Relaxed crystal structures

Ti4RhAg (P4/mmm), relaxed in r2SCAN:
{"group": "P4/mmm", "cell": {"a": 3.018, "c": 10.709}, "sites": [["Ti", "2g", 0, 0, 0.318], ["Ti", "2h", 0.5, 0.5, 0.1502], ["Rh", "1a", 0, 0, 0], ["Ag", "1d", 0.5, 0.5, 0.5]]}

Ti2Nb3C5 (Immm), relaxed in r2SCAN:
{"group": "Immm", "cell": {"a": 3.132, "b": 15.652, "c": 4.419}, "sites": [["Nb", "2a", 0, 0, 0], ["Nb", "4g", 0, 0.1994, 0], ["Ti", "4g", 0, 0.4005, 0], ["C", "2c", 0.5, 0.5, 0], ["C", "4h", 0, 0.1973, 0.5], ["C", "4h", 0, 0.4, 0.5]]}
